Relaxed crystal structures

Ra2BaO3 (P-3m1), relaxed in r2SCAN:
{"group": "P-3m1", "cell": {"a": 4.006, "c": 9.826}, "sites": [["Ba", "1a", 0, 0, 0], ["Ra", "2d", "1/3", "2/3", 0.33], ["O", "1b", 0, 0, 0.5], ["O", "2d", "1/3", "2/3", 0.8401]]}

Ca2YbO3 (P-3m1), relaxed in r2SCAN:
{"group": "P-3m1", "cell": {"a": 3.386, "c": 8.31}, "sites": [["Yb", "1a", 0, 0, 0], ["Ca", "2d", "1/3", "2/3", 0.3343], ["O", "1b", 0, 0, 0.5], ["O", "2d", "1/3", "2/3", 0.8358]]}
